Relaxed structures from a DFT study of interstitial W in SiC (P63mc)

They can include metastable forms and reference structures, such as a clean host or a free molecule. Learned potentials proposed many of the starting structures, and made any amorphous part.

A periodic cell (C48Si48W, charge +3, net moment 3 μB), relaxed in HSE06:
97
Lattice="0 0 10.0772 9.2335 5.3309 0 0 10.6619 0" pbc="T T T"
C 4.746 2.74 1.82
C 1.537 7.846 1.821
C 7.563 8.07 1.821
C 0.005 0.003 1.915
C 1.538 2.656 1.916
C 3.087 5.305 1.886
C 6.173 5.35 1.885
C 4.589 7.999 1.885
C 9.222 10.635 1.885
C 3.07 10.665 1.916
C 6.138 10.682 1.886
C 7.72 13.332 1.886
Si 3.3 1.905 2.371
Si 9.009 7.234 2.369
Si 1.536 9.516 2.369
Si 7.676 4.432 2.535
Si 1.537 4.46 2.536
Si 4.644 4.482 2.521
Si 3.096 7.061 2.521
Si 6.102 7.111 2.521
Si 4.631 9.763 2.536
Si 7.663 9.813 2.521
Si 6.203 12.443 2.521
Si 9.21 12.391 2.521
W 1.535 0.887 3.41
C 3.133 1.809 4.43
C 4.618 4.444 4.409
C 7.666 4.426 4.419
C 1.538 4.474 4.419
C 3.078 7.104 4.41
C 6.149 7.108 4.41
C 9.174 7.141 4.427
C 1.538 9.706 4.427
C 4.644 9.756 4.419
C 7.691 9.776 4.41
C 6.157 12.439 4.409
C 9.231 12.434 4.41
Si 3.092 5.338 5.048
Si 6.141 5.339 5.048
Si 4.614 7.979 5.048
Si 6.169 10.671 5.048
Si 9.218 10.668 5.048
Si 7.695 13.31 5.048
Si 4.659 2.69 5.059
Si 1.539 2.781 5.128
Si 9.132 5.272 5.128
Si 1.538 7.946 5.058
Si 7.65 8.021 5.058
Si 3.178 10.604 5.128
C 4.624 2.669 6.934
C 3.083 5.326 6.926
C 6.156 5.336 6.926
C 1.538 7.986 6.933
C 4.61 7.993 6.926
C 7.686 8 6.933
C 6.154 10.668 6.926
C 9.227 10.657 6.926
C 7.7 13.324 6.925
C 1.538 2.667 6.96
C 9.231 5.329 6.96
C 3.079 10.66 6.96
Si 1.54 0.888 7.566
Si 3.094 3.563 7.568
Si 6.172 3.562 7.55
Si 1.539 6.199 7.55
Si 4.617 6.219 7.562
Si 7.678 6.227 7.568
Si 0 8.865 7.568
Si 3.079 8.866 7.568
Si 6.139 8.894 7.55
Si 9.218 8.894 7.568
Si 7.695 11.55 7.562
Si 4.634 11.558 7.568
C 6.183 3.569 9.433
C 1.54 6.188 9.433
C 6.13 8.9 9.433
C 1.54 0.888 9.457
C 3.083 3.549 9.46
C 4.617 6.219 9.455
C 7.697 6.225 9.46
C 0.007 8.883 9.46
C 3.072 8.883 9.46
C 9.23 8.88 9.461
C 4.616 11.556 9.46
C 7.695 11.55 9.455
Si 4.653 2.686 10.011
Si 1.538 7.953 10.012
Si 7.657 8.017 10.012
Si 0.004 0.002 10.054
Si 1.539 2.661 10.055
Si 3.082 5.326 10.07
Si 6.156 5.336 10.069
Si 4.61 7.994 10.07
Si 3.074 10.664 10.055
Si 6.154 10.668 10.07
Si 9.228 10.657 10.07
Si 7.7 13.325 10.07

A periodic cell (C48Si48W, charge +4), relaxed in DD-RSH-CAM:
97
Lattice="0 0 10.0772 9.2335 5.3309 0 0 10.6619 0" pbc="T T T"
C 4.738 2.735 1.795
C 1.526 7.886 1.845
C 7.593 8.039 1.845
C 0.003 0.001 1.899
Si 3.227 1.863 1.92
C 1.502 2.649 1.894
C 3.071 5.306 1.89
C 6.161 5.339 1.889
C 4.59 7.991 1.888
C 3.046 10.638 1.894
C 9.215 10.64 1.888
C 6.13 10.669 1.889
C 7.705 13.327 1.889
Si 9.035 7.161 2.403
Si 1.486 9.575 2.403
Si 7.668 4.427 2.534
Si 1.523 4.465 2.533
Si 4.624 4.467 2.516
Si 3.083 7.072 2.52
Si 6.107 7.101 2.518
Si 4.628 9.748 2.533
Si 7.666 9.796 2.52
Si 6.181 12.432 2.516
Si 9.203 12.4 2.518
W 1.831 1.057 3.506
C 4.605 4.437 4.409
C 7.668 4.427 4.418
C 1.524 4.485 4.421
C 3.081 7.108 4.409
C 6.162 7.096 4.406
C 9.22 7.08 4.407
C 4.646 9.739 4.421
C 1.509 9.775 4.408
C 7.696 9.777 4.409
C 6.145 12.431 4.409
C 9.227 12.45 4.406
C 3.13 1.807 4.596
Si 6.148 5.332 5.048
Si 1.54 7.952 5.046
Si 7.656 8.019 5.046
Si 7.691 13.319 5.048
Si 4.706 2.717 5.118
Si 3.085 5.342 5.052
Si 9.144 5.279 5.118
Si 4.63 7.958 5.053
Si 6.17 10.662 5.052
Si 9.208 10.691 5.054
Si 1.431 2.839 5.187
Si 3.174 10.482 5.187
C 3.081 5.33 6.927
C 6.157 5.337 6.923
C 1.542 7.999 6.922
C 4.617 7.986 6.929
C 7.699 7.997 6.922
C 6.157 10.664 6.927
C 9.225 10.667 6.929
C 7.701 13.324 6.923
C 1.529 2.678 6.991
C 4.636 2.676 6.971
C 9.226 5.326 6.955
C 3.084 10.646 6.991
Si 1.525 0.88 7.56
Si 3.095 3.575 7.574
Si 6.191 3.574 7.556
Si 1.538 6.208 7.551
Si 4.621 6.214 7.566
Si 7.681 6.225 7.566
Si 3.085 8.844 7.582
Si -0.001 8.869 7.566
Si 6.146 8.888 7.551
Si 9.202 8.911 7.582
Si 4.644 11.554 7.574
Si 7.692 11.555 7.566
C 1.532 0.884 9.445
C 6.205 3.582 9.427
C 1.536 6.198 9.438
C 6.136 8.893 9.438
C 3.084 3.552 9.46
C 4.616 6.214 9.459
C 7.694 6.229 9.458
C 0.009 8.878 9.458
C 3.073 8.865 9.464
C 9.214 8.89 9.464
C 4.619 11.556 9.46
C 7.69 11.552 9.459
Si 1.518 2.667 10.003
Si 4.686 2.705 9.97
Si 9.225 5.326 10.045
Si 1.532 7.958 10.035
Si 7.658 8.009 10.035
Si 3.069 10.643 10.003
Si 3.076 5.333 10.073
Si 6.158 5.341 10.074
Si 4.617 7.985 10.074
Si 6.157 10.659 10.073
Si 9.224 10.667 10.074
Si 7.704 13.324 10.074

A periodic cell (C48Si48W, charge +3, net moment 1 μB), relaxed in DD-RSH-CAM:
97
Lattice="0 0 10.0772 9.2335 5.3309 0 0 10.6619 0" pbc="T T T"
C 4.738 2.735 1.81
C 1.533 7.882 1.844
C 7.592 8.049 1.844
C 0.022 0.012 1.909
C 1.512 2.677 1.868
C 3.083 5.312 1.887
C 6.171 5.342 1.89
C 4.597 7.993 1.887
C 3.074 10.633 1.869
C 9.221 10.646 1.887
C 6.142 10.676 1.886
C 7.712 13.335 1.89
Si 3.23 1.866 2.024
Si 9.039 7.195 2.419
Si 1.518 9.562 2.42
Si 7.683 4.436 2.541
Si 1.533 4.466 2.526
Si 4.632 4.472 2.522
Si 3.091 7.072 2.523
Si 6.112 7.105 2.523
Si 4.634 9.756 2.526
Si 7.67 9.803 2.523
Si 6.189 12.438 2.521
Si 9.209 12.402 2.523
W 1.711 0.989 3.435
C 4.608 4.435 4.41
C 7.664 4.425 4.422
C 1.527 4.471 4.413
C 3.078 7.104 4.411
C 6.154 7.1 4.41
C 9.188 7.089 4.447
C 1.501 9.743 4.447
C 4.636 9.749 4.413
C 7.691 9.776 4.411
C 6.144 12.435 4.41
C 9.227 12.441 4.41
C 3.102 12.451 4.594
Si 3.083 5.336 5.046
Si 6.143 5.332 5.047
Si 4.62 7.971 5.047
Si 6.163 10.664 5.046
Si 9.214 10.676 5.048
Si 7.689 13.315 5.047
Si 4.665 2.693 5.096
Si 9.141 5.277 5.125
Si 1.538 7.957 5.054
Si 7.66 8.015 5.053
Si 1.502 2.793 5.151
Si 3.17 10.566 5.151
C 3.08 5.328 6.924
C 6.155 5.336 6.926
C 1.538 7.99 6.931
C 4.613 7.988 6.925
C 7.689 7.998 6.931
C 6.154 10.664 6.924
C 9.225 10.662 6.926
C 7.699 13.324 6.926
C 1.527 2.676 6.98
C 4.631 2.673 6.96
C 9.224 5.325 6.964
C 3.082 10.645 6.98
Si 3.091 3.568 7.568
Si 6.181 3.568 7.553
Si 1.537 6.203 7.551
Si 4.618 6.215 7.562
Si 7.681 6.225 7.57
Si -0.001 8.868 7.57
Si 3.081 8.851 7.572
Si 6.142 8.89 7.551
Si 9.206 8.903 7.572
Si 1.531 11.544 7.56
Si 4.636 11.553 7.568
Si 7.693 11.552 7.562
C 1.538 0.887 9.447
C 6.198 3.578 9.431
C 1.538 6.196 9.439
C 6.136 8.895 9.439
C 3.085 3.554 9.455
C 4.619 6.216 9.456
C 7.697 6.228 9.464
C 0.009 8.881 9.464
C 3.075 8.866 9.456
C 9.216 8.89 9.456
C 4.621 11.556 9.455
C 7.693 11.553 9.456
Si 1.522 2.67 10.014
Si 4.673 2.697 9.983
Si 1.537 7.96 10.033
Si 7.662 8.013 10.033
Si 3.074 10.645 10.015
Si 0.003 0.001 10.054
Si 3.081 5.331 10.071
Si 6.16 5.34 10.075
Si 4.615 7.988 10.073
Si 6.158 10.664 10.071
Si 9.226 10.664 10.073
Si 7.704 13.326 10.075

A periodic cell (C48Si48W, charge +2), relaxed in DD-RSH-CAM:
97
Lattice="0 0 10.0772 9.2335 5.3309 0 0 10.6619 0" pbc="T T T"
Si 7.704 13.326 -0.001
C 1.529 2.708 1.842
C 4.738 2.741 1.822
C 7.594 8.059 1.844
C 3.09 5.324 1.885
C 6.173 5.347 1.889
C 1.539 7.893 1.85
C 4.601 8 1.888
C 0.009 10.666 1.894
C 3.085 10.65 1.861
C 6.145 10.68 1.886
C 9.223 10.654 1.886
C 7.713 13.336 1.891
Si 3.234 1.88 2.125
Si 9.055 7.203 2.372
Si 7.688 4.44 2.538
Si 1.54 4.47 2.517
Si 4.636 4.481 2.525
Si 3.094 7.08 2.525
Si 6.116 7.11 2.525
Si 1.522 9.566 2.463
Si 4.627 9.769 2.526
Si 7.673 9.81 2.524
Si 6.192 12.441 2.524
Si 9.214 12.409 2.526
W 1.616 0.969 3.377
C 4.613 4.44 4.41
C 1.533 4.456 4.405
C 3.075 7.101 4.414
C 6.151 7.102 4.411
C 4.627 9.751 4.412
C 7.687 9.776 4.411
C 6.146 12.436 4.41
C 9.229 12.433 4.414
C 7.668 15.083 4.421
C 9.174 7.083 4.491
C 1.512 9.726 4.486
C 3.114 12.416 4.593
Si 3.083 5.331 5.041
Si 6.145 5.331 5.043
Si 4.614 7.977 5.044
Si 6.155 10.663 5.041
Si 9.22 10.664 5.042
Si 7.689 13.311 5.044
Si 4.641 2.683 5.078
Si 1.532 2.753 5.116
Si 1.538 7.963 5.064
Si 7.665 8.01 5.053
Si 3.155 10.602 5.136
Si 9.148 15.937 5.128
C 3.08 5.325 6.922
C 6.156 5.333 6.925
C 1.537 7.979 6.941
C 4.612 7.987 6.925
C 7.684 7.997 6.933
C 6.153 10.663 6.923
C 9.227 10.657 6.922
C 7.699 13.32 6.926
C 1.532 2.672 6.966
C 3.083 10.637 6.982
C 4.63 13.332 6.951
C 9.223 15.979 6.973
Si 6.141 8.889 7.55
Si 3.09 3.563 7.561
Si 1.538 6.199 7.554
Si 4.618 6.215 7.558
Si 7.682 6.224 7.569
Si 0 8.864 7.573
Si 3.079 8.855 7.574
Si 9.213 8.895 7.561
Si 1.537 11.542 7.559
Si 7.693 11.548 7.558
Si 4.63 11.55 7.566
Si 6.176 14.224 7.551
C 1.539 0.889 9.447
C 3.087 3.557 9.447
C 6.192 3.574 9.434
C 1.54 6.197 9.443
C 6.134 8.897 9.44
C 9.218 8.891 9.446
C 4.62 6.218 9.454
C 7.696 6.228 9.461
C 0.008 8.879 9.464
C 3.075 8.868 9.459
C 4.622 11.557 9.454
C 7.694 11.553 9.454
Si 1.527 2.673 10.018
Si 4.662 2.693 9.996
Si 1.539 7.964 10.041
Si 7.665 8.015 10.028
Si 3.074 10.651 10.03
Si 3.083 5.33 10.071
Si 6.16 5.34 10.075
Si 4.613 7.991 10.075
Si 0.005 10.662 10.055
Si 6.156 10.668 10.072
Si 9.227 10.662 10.072

A periodic cell (C48Si48W, charge +1, net moment 1 μB), relaxed in DD-RSH-CAM:
97
Lattice="0 0 10.0772 9.2335 5.3309 0 0 10.6619 0" pbc="T T T"
C 4.737 2.734 1.829
C 1.537 7.86 1.83
C 7.576 8.062 1.831
C 1.54 2.691 1.895
C 3.087 5.313 1.886
C 6.167 5.346 1.886
C 9.213 5.318 1.896
C 4.597 7.994 1.885
C 3.101 10.649 1.895
C 9.222 10.645 1.886
C 6.146 10.678 1.885
C 7.714 13.329 1.886
Si 3.289 1.899 2.421
Si 9.016 7.228 2.441
Si 1.534 9.525 2.438
Si 7.684 4.436 2.53
Si 1.536 4.453 2.529
Si 4.64 4.478 2.523
Si 3.094 7.068 2.522
Si 6.11 7.11 2.522
Si 4.625 9.766 2.529
Si 7.667 9.807 2.522
Si 6.198 12.441 2.523
Si 9.212 12.398 2.522
W 1.541 0.89 3.332
C 4.626 4.449 4.411
C 7.675 4.431 4.415
C 1.537 4.46 4.413
C 3.077 7.093 4.412
C 6.141 7.114 4.412
C 4.631 9.763 4.413
C 7.681 9.78 4.412
C 6.167 12.444 4.411
C 9.231 12.424 4.412
C 3.155 1.822 4.479
C 9.147 7.151 4.47
C 1.532 9.678 4.471
Si 3.088 5.326 5.04
Si 6.152 5.341 5.04
Si 4.607 7.988 5.04
Si 6.157 10.673 5.04
Si 9.221 10.657 5.04
Si 7.702 13.319 5.04
Si 1.54 2.732 5.085
Si 4.653 2.686 5.059
Si 9.173 5.296 5.085
Si 1.538 7.953 5.058
Si 7.657 8.017 5.057
Si 3.136 10.629 5.084
C 1.537 2.668 6.948
C 4.632 2.674 6.94
C 3.083 5.324 6.923
C 6.158 5.337 6.923
C 9.232 5.33 6.947
C 1.539 7.977 6.94
C 4.608 7.994 6.923
C 7.678 8.005 6.939
C 3.08 10.659 6.948
C 6.153 10.669 6.923
C 9.227 10.655 6.923
C 7.702 13.325 6.923
Si 1.54 0.888 7.56
Si 3.088 3.557 7.56
Si 6.174 3.563 7.551
Si 1.54 6.198 7.551
Si 4.617 6.219 7.556
Si 7.687 6.227 7.56
Si 0.003 8.873 7.56
Si 3.076 8.873 7.561
Si 6.138 8.895 7.551
Si 9.223 8.888 7.561
Si 7.695 11.55 7.556
Si 4.625 11.557 7.56
C 6.181 3.568 9.437
C 1.54 6.191 9.437
C 6.133 8.899 9.438
C 1.54 0.888 9.458
C 3.084 3.551 9.454
C 4.617 6.219 9.452
C 7.695 6.225 9.454
C 0.006 8.882 9.454
C 3.073 8.881 9.454
C 9.228 8.882 9.454
C 4.618 11.556 9.454
C 7.695 11.55 9.452
Si 4.646 2.682 10.024
Si 1.538 7.962 10.026
Si 7.665 8.012 10.026
Si 0.003 0.001 10.071
Si 1.538 2.663 10.07
Si 3.082 5.324 10.072
Si 6.158 5.338 10.072
Si 4.609 7.994 10.073
Si 3.075 10.662 10.07
Si 6.152 10.668 10.072
Si 9.228 10.655 10.073
Si 7.702 13.326 10.072

A periodic cell (C48Si48W), relaxed in DD-RSH-CAM:
97
Lattice="0 0 10.0772 9.2335 5.3309 0 0 10.6619 0" pbc="T T T"
Si 0.01 0.006 0.031
Si 1.539 2.654 0.033
Si 3.081 5.32 0.012
Si 6.163 5.338 0.011
Si 4.607 7.997 0.011
Si 3.068 10.667 0.032
Si 6.149 10.669 0.012
Si 9.23 10.651 0.011
Si 7.705 13.329 0.011
C 1.536 7.86 1.827
C 7.575 8.061 1.827
C 4.735 13.394 1.828
C 1.54 2.681 1.942
C 3.088 5.311 1.902
C 6.168 5.348 1.901
C 4.594 7.994 1.9
C 9.222 10.642 1.901
C 3.095 10.651 1.94
C 6.145 10.68 1.901
C 7.717 13.329 1.901
C 9.219 15.982 1.938
Si 3.307 1.91 2.51
Si 4.644 4.472 2.537
Si 3.088 7.067 2.537
Si 6.112 7.115 2.536
Si 9.004 7.238 2.499
Si 1.537 9.51 2.499
Si 7.665 9.801 2.536
Si 6.196 12.446 2.537
Si 9.219 12.397 2.536
Si 1.537 4.446 2.555
Si 7.69 4.439 2.554
Si 4.62 9.768 2.556
W 1.542 11.546 3.393
C 3.223 1.863 4.435
C 7.684 4.436 4.436
C 1.54 4.456 4.435
C 4.643 4.456 4.428
C 0.003 7.079 4.427
C 3.076 7.079 4.428
C 6.131 7.124 4.427
C 9.091 7.193 4.43
C 1.539 9.606 4.43
C 4.629 9.767 4.435
C 7.668 9.787 4.427
C 6.181 12.455 4.428
Si 9.219 10.645 5.05
Si 1.542 2.693 5.066
Si 4.667 2.694 5.073
Si 3.095 5.315 5.051
Si 9.211 5.317 5.066
Si 6.163 5.353 5.051
Si 1.54 7.941 5.068
Si 4.596 7.992 5.05
Si 7.648 8.024 5.067
Si 3.103 10.65 5.065
Si 6.151 10.684 5.051
Si 7.717 13.322 5.051
C 1.54 2.659 6.94
C 3.086 5.319 6.937
C 6.162 5.341 6.938
C 4.605 7.995 6.937
C 0.007 10.665 6.94
C 3.074 10.664 6.94
C 6.151 10.674 6.937
C 9.227 10.651 6.936
C 7.708 13.327 6.938
C 4.641 2.678 6.96
C 1.54 7.969 6.957
C 7.672 8.01 6.955
Si 3.086 3.55 7.569
Si 1.541 6.192 7.565
Si 4.618 6.219 7.569
Si 7.696 6.228 7.566
Si 0.009 8.88 7.568
Si 3.073 8.88 7.568
Si 6.134 8.899 7.565
Si 9.228 8.881 7.567
Si 1.541 11.55 7.563
Si 4.619 11.557 7.569
Si 7.696 11.55 7.569
Si 6.179 14.228 7.567
C 1.541 6.187 9.448
C 6.13 8.901 9.448
C 6.184 14.231 9.449
C 1.54 0.889 9.473
C 0.001 3.547 9.467
C 3.079 3.547 9.469
C 4.618 6.219 9.467
C 7.702 6.222 9.466
C 0.007 8.888 9.467
C 3.073 8.887 9.468
C 4.613 11.554 9.469
C 7.696 11.55 9.467
Si 4.646 2.682 10.038
Si 1.539 7.961 10.037
Si 7.665 8.012 10.036

A periodic cell (C48Si48W, charge -1, net moment 1 μB), relaxed in DD-RSH-CAM:
97
Lattice="0 0 10.0772 9.2335 5.3309 0 0 10.6619 0" pbc="T T T"
Si 0.008 0.004 0.018
Si 1.581 2.636 0.017
Si 3.08 5.326 0.012
Si 6.16 5.332 0.018
Si 4.609 7.995 0.019
Si 3.073 10.712 0.017
Si 6.154 10.665 0.012
Si 9.229 10.654 0.019
Si 7.698 13.329 0.018
Si 3.167 1.828 1.787
C 1.398 2.752 1.903
C 3.081 5.31 1.909
C 6.168 5.337 1.907
C 1.518 7.869 1.86
C 4.606 7.971 1.907
C 7.574 8.04 1.859
C 3.084 10.496 1.904
C 0.014 10.668 1.925
C 6.14 10.673 1.908
C 9.207 10.665 1.906
C 7.707 13.333 1.907
C 4.739 13.396 1.864
Si 4.632 4.444 2.543
Si 7.697 4.443 2.546
Si 3.082 7.075 2.533
Si 6.117 7.097 2.533
Si 9.049 7.231 2.483
Si 1.554 9.553 2.482
Si 7.67 9.792 2.532
Si 9.206 12.409 2.533
Si 6.165 12.45 2.543
Si 1.51 4.462 2.553
Si 4.62 9.738 2.554
W 1.718 0.992 3.327
C 7.673 4.429 4.433
C 1.54 4.469 4.441
C 4.624 4.451 4.431
C 0.007 7.107 4.431
C 3.083 7.107 4.427
C 6.159 7.113 4.431
C 4.641 9.76 4.441
C 7.696 9.778 4.426
C 6.167 12.44 4.431
C 9.179 7.12 4.458
C 1.523 9.72 4.457
C 3.123 1.803 4.695
Si 1.58 2.733 5.132
Si 4.634 2.675 5.081
Si 3.09 5.336 5.051
Si 6.15 5.339 5.054
Si 9.184 5.302 5.078
Si 1.55 7.987 5.065
Si 4.62 7.99 5.058
Si 7.692 8.009 5.064
Si 3.158 10.662 5.132
Si 6.167 10.669 5.05
Si 9.23 10.666 5.058
Si 7.699 13.317 5.054
C 3.083 5.332 6.929
C 6.16 5.338 6.941
C 4.612 7.989 6.942
C 6.16 10.664 6.929
C 9.225 10.66 6.942
C 7.704 13.326 6.94
C 9.228 15.989 6.944
C 1.512 2.681 6.993
C 1.54 7.981 6.951
C 7.682 8.003 6.95
C 3.079 10.629 6.993
C 4.646 13.343 6.97
Si 3.088 3.562 7.573
Si 1.54 6.202 7.569
Si 4.618 6.216 7.577
Si 7.693 6.225 7.579
Si 0.005 8.878 7.579
Si 3.079 8.863 7.603
Si 6.142 8.892 7.569
Si 9.215 8.895 7.602
Si 1.533 11.546 7.573
Si 4.631 11.553 7.573
Si 7.693 11.552 7.577
Si 6.176 14.226 7.581
C 1.511 0.871 9.44
C 3.089 3.585 9.442
C 4.65 11.542 9.443
C 1.538 6.199 9.457
C 4.621 6.218 9.473
C 7.697 6.225 9.475
C 0.007 8.882 9.475
C 3.079 8.874 9.477
C 6.139 8.893 9.457
C 9.225 8.89 9.477
C 7.697 11.553 9.473
C 6.188 14.233 9.453
Si 4.626 2.67 10.043
Si 1.543 7.971 10.06
Si 7.675 8.012 10.06

A periodic cell (C48Si48W, charge -2), relaxed in DD-RSH-CAM:
97
Lattice="0 0 10.0772 9.2335 5.3309 0 0 10.6619 0" pbc="T T T"
Si 0.006 0.003 0.031
Si 1.581 2.63 0.025
Si 3.079 5.321 0.012
Si 6.16 5.332 0.02
Si 4.604 7.997 0.019
Si 9.228 10.65 0.019
Si 3.069 10.715 0.026
Si 6.15 10.666 0.012
Si 7.698 13.329 0.02
Si 3.159 1.823 1.819
C 1.385 2.744 1.899
C 3.081 5.306 1.908
C 6.17 5.339 1.907
C 1.518 7.859 1.852
C 4.604 7.973 1.906
C 7.565 8.044 1.851
C 3.071 10.49 1.901
C 0.015 10.669 1.936
C 6.137 10.675 1.907
C 9.207 10.662 1.906
C 7.709 13.334 1.907
C 4.74 13.397 1.872
Si 4.636 4.446 2.545
Si 7.702 4.446 2.548
Si 3.081 7.073 2.532
Si 6.116 7.101 2.532
Si 9.034 7.234 2.499
Si 1.549 9.538 2.498
Si 7.667 9.792 2.53
Si 9.209 12.407 2.533
Si 6.169 12.453 2.545
Si 1.509 4.45 2.556
Si 4.609 9.744 2.557
W 1.709 0.989 3.33
C 7.683 4.435 4.433
C 1.546 4.455 4.445
C 4.639 4.469 4.43
C 0.014 7.098 4.431
C 3.085 7.101 4.424
C 6.154 7.124 4.431
C 9.157 7.14 4.448
C 1.529 9.69 4.446
C 4.632 9.772 4.445
C 7.693 9.782 4.424
C 6.192 12.444 4.43
C 3.167 12.489 4.736
Si 3.093 5.33 5.046
Si 6.163 10.674 5.046
Si 1.605 2.694 5.129
Si 0.003 5.324 5.053
Si 6.161 5.349 5.052
Si 9.212 5.318 5.057
Si 1.554 7.983 5.059
Si 4.614 8.001 5.053
Si 7.691 8.015 5.059
Si 3.136 10.703 5.129
Si 4.657 13.349 5.064
Si 7.714 13.322 5.052
C 3.084 5.331 6.927
C 6.162 5.339 6.941
C 4.609 7.99 6.94
C 6.159 10.665 6.927
C 9.225 10.657 6.94
C 7.706 13.327 6.941
C 9.229 15.989 6.935
C 1.507 2.673 6.996
C 1.539 7.975 6.952
C 7.676 8.006 6.951
C 3.069 10.629 6.997
C 4.658 13.35 6.969
Si 3.089 3.557 7.564
Si 1.539 6.197 7.568
Si 4.618 6.216 7.574
Si 7.695 6.226 7.574
Si 0.007 8.88 7.575
Si 3.074 8.864 7.599
Si 6.137 8.894 7.567
Si 9.214 8.89 7.598
Si 1.528 11.543 7.575
Si 4.626 11.556 7.564
Si 7.693 11.551 7.574
Si 6.178 14.227 7.586
C 1.505 0.868 9.444
C 3.085 3.583 9.438
C 4.646 11.54 9.439
C 1.537 6.195 9.455
C 4.62 6.218 9.472
C 7.696 6.224 9.472
C 0.006 8.882 9.472
C 3.077 8.874 9.474
C 6.134 8.894 9.455
C 9.223 8.888 9.473
C 7.696 11.552 9.471
C 6.182 14.23 9.46
Si 4.611 2.662 10.057
Si 1.542 7.968 10.059
Si 7.672 8.013 10.059

A periodic cell (C48Si48W, charge +6), relaxed in DD-RSH-CAM:
97
Lattice="0 0 10.0772 9.2335 5.3309 0 0 10.6619 0" pbc="T T T"
C 4.721 2.726 1.839
C 1.537 7.873 1.84
C 7.586 8.056 1.84
C 0.019 0.011 1.912
C 1.536 2.638 1.909
C 3.083 5.311 1.887
C 6.169 5.343 1.887
C 4.595 8 1.887
C 9.227 10.641 1.887
C 3.053 10.673 1.908
C 6.141 10.676 1.887
C 7.712 13.332 1.887
Si 3.229 1.864 2.16
Si 9.073 7.193 2.184
Si 1.533 9.592 2.188
Si 7.659 4.421 2.532
Si 1.537 4.479 2.533
Si 4.631 4.478 2.518
Si 3.1 7.074 2.518
Si 6.11 7.102 2.519
Si 4.648 9.754 2.533
Si 7.676 9.81 2.519
Si 6.194 12.433 2.518
Si 9.206 12.402 2.519
W 1.546 0.894 3.634
C 0 1.779 4.439
C 4.603 4.441 4.404
C 7.647 4.415 4.413
C 1.538 4.497 4.414
C 3.084 7.12 4.406
C 6.159 7.095 4.407
C 4.663 9.745 4.414
C 1.54 9.773 4.439
C 7.708 9.773 4.406
C 6.146 12.426 4.403
C 9.225 12.448 4.406
C 3.076 1.777 4.459
Si 4.687 2.706 5.068
Si 6.126 5.335 5.059
Si 3.097 5.354 5.058
Si 1.537 7.913 5.066
Si 4.627 7.967 5.058
Si 7.622 8.037 5.066
Si 6.186 10.666 5.058
Si 9.213 10.684 5.059
Si 7.683 13.299 5.059
Si 1.536 2.877 5.202
Si 3.258 10.552 5.202
Si 9.052 15.886 5.197
C 4.614 2.663 6.932
C 3.083 5.332 6.928
C 6.151 5.333 6.929
C 1.538 8 6.93
C 4.615 7.991 6.929
C 7.698 7.993 6.93
C 6.16 10.664 6.929
C 9.228 10.663 6.929
C 7.695 13.321 6.928
C 1.538 2.677 6.992
C 9.223 5.324 6.989
C 3.087 10.655 6.991
Si 1.539 0.887 7.559
Si 3.106 3.579 7.578
Si 6.173 3.563 7.553
Si 1.539 6.2 7.553
Si 4.617 6.219 7.571
Si 7.66 6.23 7.578
Si 3.086 8.847 7.579
Si 6.14 8.893 7.553
Si 9.206 8.909 7.579
Si 7.695 11.55 7.571
Si 4.653 11.561 7.578
Si 9.226 14.179 7.578
C 1.539 0.888 9.437
C 6.183 3.569 9.435
C 1.54 6.189 9.435
C 6.13 8.9 9.435
C 3.09 3.554 9.466
C 4.617 6.219 9.459
C 7.689 6.229 9.466
C 0.006 8.874 9.466
C 3.073 8.874 9.466
C 9.222 8.885 9.466
C 4.623 11.56 9.466
C 7.695 11.55 9.459
Si 1.538 2.668 9.985
Si 4.662 2.691 10.004
Si 9.23 5.328 9.989
Si 1.538 7.945 10.008
Si 7.65 8.021 10.008
Si 3.079 10.659 9.986
Si 3.083 5.336 10.073
Si 6.148 5.333 10.072
Si 4.618 7.988 10.073
Si 6.163 10.664 10.073
Si 9.227 10.666 10.073
Si 7.693 13.319 10.072
